Relaxed structures from a DFT study of randomly placed N atoms on C sites in TiC (Fm-3m); 2.9 per 100 lattice sites, or 6% of the C sites

They can include metastable forms, forms that only their symmetry keeps from distorting, and reference structures, such as a clean host or a free molecule. Many lattices were held, and may come from another functional. Learned potentials proposed many of the starting structures, and made any amorphous part.

A periodic cell (98 C, 6 N and 104 Ti atoms), relaxed in PBEsol with the lattice free:
208
Lattice="6.4342 -8.5799 6.437 -10.7314 -6.4416 -0.0009 4.2869 -6.4334 -10.7236" pbc="T T T"
C -4.297 -15.018 -8.579
Ti -4.299 -12.874 -8.579
C -2.153 -12.869 -8.573
Ti -0.006 -12.873 -8.58
C -4.294 -10.721 -8.578
Ti -2.151 -10.728 -8.575
C -0.012 -10.728 -8.573
Ti 2.139 -10.726 -8.578
C -2.158 -8.587 -8.579
Ti -0.004 -8.581 -8.58
C 2.138 -8.58 -8.577
Ti 4.286 -8.578 -8.579
Ti 2.142 -6.434 -8.579
C 4.288 -6.431 -8.577
Ti -2.157 -17.164 -6.434
C -0.005 -17.158 -6.423
Ti -4.298 -15.02 -6.433
C -2.147 -15.014 -6.428
Ti -0.009 -15.018 -6.427
C 2.132 -15.02 -6.42
C -4.292 -12.867 -6.432
Ti -2.153 -12.868 -6.435
C -0.012 -12.873 -6.425
Ti 2.14 -12.87 -6.432
C 4.284 -12.871 -6.431
Ti 6.431 -12.868 -6.433
C -6.441 -10.727 -6.429
Ti -4.293 -10.727 -6.433
N -2.154 -10.727 -6.434
Ti -0.01 -10.726 -6.433
C 2.133 -10.726 -6.431
Ti 4.285 -10.724 -6.433
C 6.434 -10.723 -6.433
C -4.293 -8.582 -6.442
Ti -2.152 -8.586 -6.434
C -0.013 -8.587 -6.434
Ti 2.142 -8.581 -6.433
C 4.287 -8.578 -6.431
Ti -0.004 -6.435 -6.434
C 2.141 -6.43 -6.426
Ti 4.289 -6.434 -6.432
Ti 2.143 -4.29 -6.43
C -0.004 -19.297 -4.286
Ti 2.136 -19.305 -4.288
C -2.142 -17.16 -4.288
Ti -0.011 -17.167 -4.288
N 2.13 -17.154 -4.286
Ti 4.279 -17.162 -4.288
C 6.42 -17.162 -4.287
C -4.291 -15.019 -4.289
Ti -2.149 -15.02 -4.289
N -0.001 -15.024 -4.287
Ti 2.143 -15.013 -4.289
C 4.272 -15.022 -4.285
Ti 6.428 -15.016 -4.287
C 8.575 -15.012 -4.286
Ti -4.299 -12.875 -4.289
C -2.146 -12.876 -4.291
Ti -0.005 -12.876 -4.289
C 2.135 -12.883 -4.281
Ti 4.286 -12.868 -4.289
C 6.43 -12.87 -4.286
Ti 8.575 -12.87 -4.288
Ti -6.448 -10.731 -4.291
C -4.296 -10.729 -4.296
Ti -2.152 -10.727 -4.293
C -0.011 -10.735 -4.293
Ti 2.141 -10.726 -4.29
C 4.285 -10.726 -4.286
Ti 6.433 -10.724 -4.288
C -6.446 -8.591 -4.292
Ti -4.297 -8.583 -4.291
C -2.152 -8.588 -4.297
Ti -0.003 -8.584 -4.289
C 2.141 -8.577 -4.287
Ti 4.288 -8.58 -4.289
C -4.295 -6.435 -4.299
Ti -2.149 -6.437 -4.29
C 0.001 -6.432 -4.29
Ti 2.142 -6.433 -4.29
C 4.285 -6.428 -4.283
Ti 0.003 -4.291 -4.29
N 2.144 -4.29 -4.289
C -0.003 -17.159 -2.152
C -2.153 -10.73 -2.151
C -8.586 -8.59 -2.15
C 0.002 -4.292 -2.151
Ti -0.011 -19.311 -2.141
Ti -2.155 -17.167 -2.143
Ti 2.137 -17.163 -2.148
Ti -4.297 -15.021 -2.145
C -2.146 -15.019 -2.148
Ti -0.008 -15.018 -2.15
C 2.135 -15.017 -2.147
Ti 4.286 -15.015 -2.141
C 6.427 -15.016 -2.141
C -4.301 -12.874 -2.14
Ti -2.152 -12.873 -2.142
C -0.002 -12.879 -2.144
Ti 2.14 -12.87 -2.139
C 4.281 -12.872 -2.136
Ti 6.433 -12.87 -2.142
C 8.578 -12.868 -2.135
C -6.446 -10.735 -2.146
Ti -4.296 -10.729 -2.145
Ti -0.007 -10.727 -2.145
C 2.139 -10.733 -2.14
Ti 4.288 -10.725 -2.143
C 6.434 -10.725 -2.142
Ti -6.44 -8.584 -2.145
C -4.297 -8.584 -2.147
Ti -2.151 -8.583 -2.144
C -0.004 -8.585 -2.145
Ti 2.141 -8.582 -2.145
C 4.288 -8.575 -2.139
C -6.441 -6.44 -2.145
Ti -4.295 -6.438 -2.144
C -2.149 -6.439 -2.147
Ti -0.005 -6.437 -2.144
C 2.148 -6.432 -2.144
Ti 4.289 -6.435 -2.139
Ti -2.149 -4.292 -2.145
Ti 2.143 -4.289 -2.148
Ti -0.003 -2.145 -2.143
C -2.152 -17.168 0.005
Ti -0.007 -17.164 0.002
C -4.301 -15.017 0
Ti -2.152 -15.019 0.002
C -0.001 -15.016 -0.005
Ti 2.139 -15.013 0.003
C 4.278 -15.018 0.001
Ti -4.3 -12.876 0
C -2.151 -12.876 0
Ti -0.004 -12.873 0.002
N 2.14 -12.874 -0.001
Ti 4.282 -12.871 0.003
C 6.43 -12.87 0.008
Ti -6.444 -10.735 0
C -4.301 -10.735 0
Ti -2.151 -10.729 0.001
C -0.001 -10.735 0
Ti 2.141 -10.731 0.001
C 4.281 -10.726 0.001
Ti 6.432 -10.726 0.002
Ti -8.587 -8.584 0
C -6.441 -8.59 0.002
Ti -4.297 -8.583 0.002
C -2.15 -8.587 0.001
Ti -0.004 -8.582 0
C 2.147 -8.583 -0.001
Ti 4.287 -8.576 0.001
C -8.585 -6.433 -0.001
Ti -6.441 -6.44 -0.001
C -4.296 -6.438 0.001
Ti -2.147 -6.437 0.001
C 0.003 -6.439 0
Ti 2.147 -6.437 0.001
N 4.288 -6.435 0
C -6.447 -4.288 0.005
Ti -4.294 -4.293 -0.002
C -2.149 -4.293 -0.001
Ti -0.002 -4.291 0.001
C 2.15 -4.296 -0.006
Ti -2.148 -2.146 0
C 0 -2.145 0
Ti 0 0.001 0
Ti -2.153 -17.17 2.147
Ti -4.297 -15.021 2.146
C -2.152 -15.024 2.145
Ti -0.008 -15.018 2.145
C -4.3 -12.875 2.141
Ti -2.151 -12.875 2.145
C -0.002 -12.875 2.14
Ti 2.141 -12.872 2.143
C 4.286 -12.872 2.141
C -6.44 -10.735 2.14
Ti -4.294 -10.729 2.145
Ti -0.006 -10.728 2.146
C 2.141 -10.733 2.14
Ti 4.287 -10.727 2.146
C 6.437 -10.73 2.146
Ti -6.44 -8.585 2.145
Ti -2.15 -8.584 2.145
C -0.005 -8.584 2.146
Ti 2.141 -8.582 2.146
C 4.288 -8.577 2.14
C -2.149 -6.439 2.148
Ti -0.004 -6.437 2.145
C 2.149 -6.438 2.139
Ti 4.289 -6.435 2.142
C -0.002 -4.292 2.144
Ti 2.143 -4.289 2.144
C -2.151 -10.73 2.152
C -4.295 -8.585 2.153
C -4.297 -15.019 4.291
Ti -2.152 -15.019 4.292
Ti -4.299 -12.876 4.291
C -2.152 -12.87 4.296
Ti -0.004 -12.874 4.293
C 2.14 -12.873 4.286
Ti -2.15 -10.73 4.296
C -0.011 -10.729 4.297
Ti 2.142 -10.727 4.292
C 4.286 -10.726 4.29
Ti -0.001 -8.582 4.29
C 2.141 -8.583 4.29
Ti 4.288 -8.579 4.292
C 4.29 -6.434 4.286

A periodic cell (98 C, 6 N and 104 Ti atoms), relaxed in PBEsol with the lattice free:
208
Lattice="-10.7293 0.0001 -6.44 -4.2887 8.5817 8.5814 4.289 8.5825 -8.582" pbc="T T T"
C -6.437 8.585 -12.873
Ti -4.29 8.584 -12.874
C -8.577 4.291 -10.727
C -6.438 6.435 -10.726
Ti -4.294 6.438 -10.732
Ti -6.439 8.584 -10.73
C -4.29 8.582 -10.736
Ti -2.149 8.584 -10.733
C -0.007 8.581 -10.734
C -6.444 10.728 -10.726
Ti -4.294 10.729 -10.731
C -8.584 12.873 -10.729
Ti -8.579 4.29 -8.585
N -6.438 4.29 -8.584
C -8.577 6.434 -8.586
Ti -6.439 6.432 -8.584
C -4.299 6.432 -8.585
Ti -2.148 6.436 -8.582
Ti -8.584 8.585 -8.585
C -6.438 8.585 -8.58
Ti -4.293 8.582 -8.584
C -2.15 8.58 -8.592
Ti -0.003 8.582 -8.583
C 2.145 8.587 -8.577
C -8.578 10.736 -8.586
Ti -6.439 10.727 -8.581
C -4.301 10.728 -8.58
Ti -2.147 10.729 -8.583
Ti -8.585 12.879 -8.586
C -6.445 12.876 -8.571
Ti -8.583 2.146 -6.439
C -6.44 2.142 -6.439
C -8.577 4.29 -6.444
Ti -6.438 4.293 -6.442
C -4.299 4.291 -6.445
Ti -2.147 4.289 -6.44
C -10.727 6.436 -6.438
Ti -8.583 6.437 -6.44
C -6.438 6.439 -6.444
Ti -4.293 6.436 -6.439
C -2.148 6.439 -6.442
Ti -0.001 6.436 -6.437
C 2.149 6.444 -6.437
C -8.576 8.59 -6.442
Ti -6.438 8.588 -6.438
C -4.298 8.589 -6.44
Ti -2.147 8.584 -6.44
C 0.002 8.589 -6.439
Ti 2.145 8.588 -6.436
C -10.721 10.73 -6.44
Ti -8.577 10.727 -6.441
N -6.439 10.737 -6.435
Ti -4.298 10.728 -6.439
C -2.149 10.728 -6.44
Ti 0.001 10.728 -6.438
N 2.146 10.729 -6.434
C -8.573 12.875 -6.441
Ti -6.438 12.873 -6.443
C -4.304 12.87 -6.435
Ti -2.147 12.873 -6.438
C -10.721 15.018 -6.442
Ti -8.585 15.021 -6.444
C -6.443 15.013 -6.434
Ti -10.734 2.147 -4.293
C -8.583 2.137 -4.294
Ti -6.439 2.141 -4.294
C -4.299 2.138 -4.292
C -10.731 4.284 -4.292
Ti -8.581 4.292 -4.293
C -6.44 4.283 -4.301
Ti -4.293 4.291 -4.293
C -2.148 4.289 -4.293
Ti -0.001 4.292 -4.291
Ti -10.73 6.437 -4.295
C -8.584 6.435 -4.294
Ti -6.437 6.435 -4.294
C -4.294 6.436 -4.294
Ti -2.147 6.436 -4.293
C 0 6.437 -4.292
Ti 2.145 6.437 -4.291
C -10.727 8.583 -4.292
Ti -8.584 8.581 -4.293
C -6.438 8.594 -4.3
Ti -4.292 8.581 -4.293
C -2.148 8.585 -4.294
Ti -0.002 8.582 -4.292
C 2.147 8.59 -4.295
Ti -10.73 10.728 -4.296
C -8.573 10.736 -4.3
Ti -6.439 10.727 -4.293
C -4.303 10.734 -4.298
Ti -2.147 10.728 -4.293
C 0.003 10.73 -4.295
Ti 2.145 10.728 -4.295
C -10.719 12.876 -4.289
Ti -8.579 12.872 -4.294
N -6.441 12.879 -4.301
Ti -4.298 12.873 -4.293
C -2.155 12.874 -4.292
Ti -0.004 12.874 -4.292
Ti -10.73 15.018 -4.295
C -8.573 15.019 -4.301
Ti -6.438 15.019 -4.293
C -4.305 15.018 -4.294
C -6.439 2.138 -2.153
Ti -6.437 4.291 -2.151
C -6.438 6.437 -2.151
C -6.438 10.734 -2.161
C -8.582 12.874 -2.151
Ti -6.437 12.872 -2.151
C -4.298 12.874 -2.153
C -6.438 15.017 -2.163
Ti -4.29 2.146 -2.148
C -2.144 2.143 -2.14
Ti -0.001 2.147 -2.146
Ti -10.727 4.291 -2.147
C -8.584 4.289 -2.148
C -4.292 4.288 -2.148
Ti -2.144 4.291 -2.147
C 0.006 4.289 -2.146
Ti -12.874 6.438 -2.145
C -10.733 6.435 -2.139
Ti -8.582 6.436 -2.148
Ti -4.291 6.436 -2.147
C -2.144 6.434 -2.145
Ti 0 6.436 -2.146
C -12.873 8.576 -2.142
Ti -10.728 8.583 -2.148
C -8.583 8.583 -2.148
Ti -6.437 8.58 -2.147
C -4.292 8.583 -2.148
Ti -2.146 8.582 -2.147
C 0.003 8.584 -2.146
C -10.727 10.732 -2.142
Ti -8.583 10.726 -2.148
Ti -4.292 10.727 -2.146
C -2.143 10.73 -2.149
Ti 0 10.728 -2.144
Ti -10.729 12.873 -2.145
Ti -2.146 12.874 -2.147
C 0.007 12.878 -2.145
Ti -4.29 15.019 -2.147
C -2.14 15.02 -2.146
Ti 0.005 15.019 -2.145
Ti 0 0.001 0.001
C -4.289 2.144 0.004
Ti -2.145 2.145 0.005
C -0.002 2.144 0.007
Ti -8.581 4.293 -0.004
C -6.44 4.289 -0.002
Ti -4.292 4.292 -0.002
C -2.144 4.285 0.007
Ti 0 4.291 0
N -12.872 6.436 -0.004
Ti -10.731 6.44 -0.006
C -8.59 6.437 -0.001
Ti -6.437 6.435 -0.002
C -4.291 6.435 0
Ti -2.145 6.437 0.001
Ti -12.872 8.578 -0.005
C -10.733 8.58 0.006
Ti -8.582 8.58 -0.003
C -6.441 8.584 -0.004
Ti -4.29 8.582 -0.002
C -2.143 8.581 0.001
Ti 0 8.583 0
C -12.867 10.724 -0.002
Ti -10.728 10.733 -0.003
C -8.59 10.731 -0.004
Ti -6.436 10.728 -0.003
C -4.292 10.729 -0.004
Ti -2.144 10.728 0
Ti -8.586 12.873 -0.002
C -6.444 12.874 -0.013
Ti -4.293 12.873 -0.001
C -2.143 12.875 0
Ti -0.001 12.872 0.003
C -4.292 15.019 -0.003
Ti -2.146 15.018 -0.001
C -4.287 4.285 2.146
Ti -2.145 4.287 2.145
Ti -8.58 6.438 2.142
C -6.438 6.434 2.145
Ti -4.289 6.437 2.143
C -12.866 8.575 2.142
Ti -10.726 8.582 2.146
C -8.588 8.579 2.148
Ti -6.435 8.583 2.144
C -4.291 8.58 2.145
Ti -2.144 8.58 2.145
Ti -8.58 10.727 2.143
C -6.438 10.727 2.141
Ti -4.29 10.728 2.144
C -2.141 10.728 2.146
C -4.29 12.875 2.143
Ti -2.143 12.875 2.144
C -2.143 6.429 2.152
Ti -6.434 6.436 4.29
C -4.287 6.436 4.295
N -10.729 8.569 4.286
Ti -8.585 8.583 4.289
C -6.442 8.579 4.291
Ti -4.291 8.583 4.29
Ti -6.435 10.727 4.291
C -4.29 10.726 4.292
Ti -2.144 10.728 4.29
Ti -6.435 8.582 6.434
C -4.283 8.578 6.438

A periodic cell (98 C, 6 N and 104 Ti atoms), relaxed in PBEsol with the lattice free:
208
Lattice="-0.0003 -8.5861 8.5858 -4.2888 8.5801 8.5799 -12.8706 -2.1464 -2.1458" pbc="T T T"
C -12.873 -2.147 -0.001
Ti -10.726 -2.147 0
C -8.578 -2.145 0.001
Ti -6.435 -2.144 0.002
Ti -12.871 -0.002 -0.001
Ti -8.58 0 0
Ti -4.29 0 -0.001
Ti -10.727 -4.293 2.146
Ti -6.436 -4.291 2.149
Ti -12.87 -2.149 2.146
C -10.727 -2.148 2.147
Ti -8.58 -2.146 2.147
Ti -0.001 -2.148 2.146
C -12.879 -0.004 2.143
Ti -10.726 -0.002 2.145
C -8.578 0.001 2.146
Ti -6.436 0.001 2.146
Ti -2.144 -0.003 2.143
Ti -12.87 2.143 2.143
Ti -8.581 2.144 2.147
Ti -4.289 2.144 2.15
C -2.153 2.146 2.148
C -12.88 -4.3 2.152
C -8.58 -4.294 2.15
C -6.428 -2.145 2.154
Ti -4.29 -2.147 2.151
C -2.152 -2.148 2.152
C -4.29 0.001 2.155
N -12.875 -6.441 4.292
Ti -10.73 -6.441 4.293
C -8.583 -6.438 4.295
Ti -6.436 -6.439 4.293
Ti -12.87 -4.298 4.291
C -10.73 -4.3 4.294
Ti -8.58 -4.294 4.293
C -6.427 -4.288 4.303
Ti -4.29 -4.289 4.293
C -2.148 -4.296 4.3
Ti 0 -4.294 4.296
C -12.872 -2.156 4.291
Ti -10.724 -2.148 4.291
C -8.571 -2.149 4.294
Ti -6.431 -2.146 4.292
N -4.29 -2.139 4.295
Ti -2.148 -2.15 4.289
Ti -12.87 -0.004 4.29
C -10.723 -0.004 4.291
Ti -8.58 -0.001 4.291
C -6.422 -0.002 4.293
Ti -4.289 -0.001 4.291
C -2.157 -0.003 4.292
Ti -15.014 2.143 4.29
C -12.871 2.143 4.288
Ti -10.724 2.144 4.29
C -8.57 2.144 4.29
Ti -6.432 2.145 4.293
N -4.291 2.135 4.289
Ti -2.148 2.143 4.29
Ti -12.87 4.288 4.289
Ti -8.581 4.289 4.292
Ti -4.288 4.284 4.292
C -2.154 4.285 4.286
C -12.875 -8.582 6.434
Ti -10.725 -8.586 6.439
C -8.579 -8.584 6.44
Ti -6.435 -8.586 6.441
Ti -12.873 -6.441 6.434
C -10.731 -6.44 6.434
Ti -8.58 -6.44 6.438
C -6.433 -6.432 6.447
Ti -4.29 -6.439 6.44
C -2.142 -6.44 6.433
Ti 0 -6.436 6.437
C -12.874 -4.301 6.432
Ti -10.724 -4.294 6.439
C -8.573 -4.294 6.444
Ti -6.434 -4.293 6.443
C -4.289 -4.288 6.441
Ti -2.14 -4.294 6.438
C -10.722 -2.151 6.439
C -6.427 -2.152 6.446
C -2.148 -2.156 6.434
Ti -12.87 -2.149 6.436
Ti -8.58 -2.147 6.437
Ti -4.289 -2.148 6.433
Ti -15.015 -0.004 6.436
C -12.871 -0.006 6.436
Ti -10.725 -0.003 6.437
C -8.577 -0.004 6.438
Ti -6.435 -0.001 6.438
C -4.29 -0.006 6.428
Ti -2.143 -0.003 6.436
C -15.017 2.141 6.435
Ti -12.87 2.143 6.435
C -10.723 2.142 6.436
Ti -8.58 2.144 6.436
C -6.428 2.142 6.43
Ti -4.289 2.145 6.432
C -2.151 2.141 6.43
Ti -15.015 4.288 6.435
C -12.87 4.289 6.434
Ti -10.725 4.289 6.437
C -8.577 4.29 6.435
Ti -6.434 4.288 6.436
C -4.291 4.283 6.427
Ti -12.869 6.434 6.434
Ti -8.58 6.434 6.437
Ti -4.288 6.435 6.434
C -10.727 -8.585 8.585
C -6.432 -8.577 8.586
C -2.148 -8.585 8.577
C -12.873 -6.442 8.577
Ti -10.726 -6.44 8.584
C -8.574 -6.434 8.586
Ti -6.434 -6.437 8.586
C -4.295 -6.434 8.591
Ti -2.146 -6.442 8.585
Ti -12.871 -4.296 8.584
C -10.718 -4.295 8.584
Ti -8.574 -4.295 8.584
N -6.432 -4.286 8.593
Ti -4.296 -4.295 8.584
C -2.149 -4.296 8.578
Ti -15.015 -2.151 8.583
C -12.87 -2.153 8.582
Ti -10.725 -2.15 8.584
C -8.566 -2.153 8.588
C -4.301 -2.154 8.582
Ti -6.435 -2.145 8.582
Ti -2.146 -2.149 8.585
C -15.018 -0.008 8.582
Ti -12.87 -0.003 8.582
C -10.722 -0.006 8.585
Ti -8.581 -0.001 8.581
C -6.433 -0.015 8.593
Ti -4.288 -0.002 8.581
C -2.149 -0.007 8.583
Ti -15.015 2.142 8.581
C -12.871 2.14 8.584
Ti -10.725 2.144 8.583
C -8.577 2.142 8.583
Ti -6.434 2.143 8.581
C -4.291 2.138 8.576
C -15.017 4.287 8.582
Ti -12.869 4.288 8.582
C -10.723 4.289 8.583
Ti -8.579 4.289 8.581
C -6.434 4.287 8.582
Ti -4.29 4.288 8.582
C -8.578 6.437 8.587
Ti -6.435 6.433 8.579
C -4.293 6.434 8.579
Ti -4.289 8.579 8.578
C -10.725 -6.441 10.729
C -6.429 -6.428 10.732
Ti -15.016 -4.296 10.728
C -12.872 -4.298 10.727
Ti -10.725 -4.295 10.729
C -8.567 -4.291 10.726
Ti -6.436 -4.298 10.733
C -4.3 -4.296 10.728
Ti -2.144 -4.295 10.729
C -15.024 -2.153 10.727
Ti -12.87 -2.15 10.729
C -10.716 -2.151 10.729
N -6.434 -2.151 10.728
Ti -4.297 -2.15 10.728
C -2.155 -2.152 10.727
Ti -8.572 -2.149 10.731
Ti -15.015 -0.007 10.727
C -12.87 -0.006 10.729
Ti -10.725 -0.005 10.729
C -8.567 -0.008 10.733
Ti -6.435 -0.001 10.725
C -4.301 -0.011 10.731
C -15.024 2.139 10.733
Ti -12.869 2.142 10.728
C -10.722 2.141 10.731
Ti -8.58 2.143 10.729
C -6.434 2.128 10.732
Ti -4.289 2.142 10.725
C -8.577 4.292 10.737
Ti -6.434 4.286 10.725
C -4.292 4.285 10.733
C -15.018 -4.297 12.871
C -10.72 -4.295 12.873
C -6.428 -4.292 12.864
Ti -15.015 -2.152 12.873
Ti -10.724 -2.15 12.874
Ti -6.435 -2.153 12.878
C -4.302 -2.153 12.868
C -12.869 -2.15 12.873
C -8.565 -2.147 12.87
C -15.021 0 12.873
Ti -12.867 -0.005 12.874
C -10.716 -0.002 12.875
Ti -8.573 -0.002 12.875
N -6.435 -0.013 12.865
Ti -4.295 -0.008 12.874
C -8.572 2.143 12.875
Ti -6.435 2.136 12.872
C -4.298 2.141 12.878
C -15.017 -2.151 15.018
C -10.721 -2.148 15.02
C -6.434 -2.147 15.007
C -8.572 -0.002 15.016
Ti -6.434 -0.007 15.016
C -4.297 -0.001 15.013
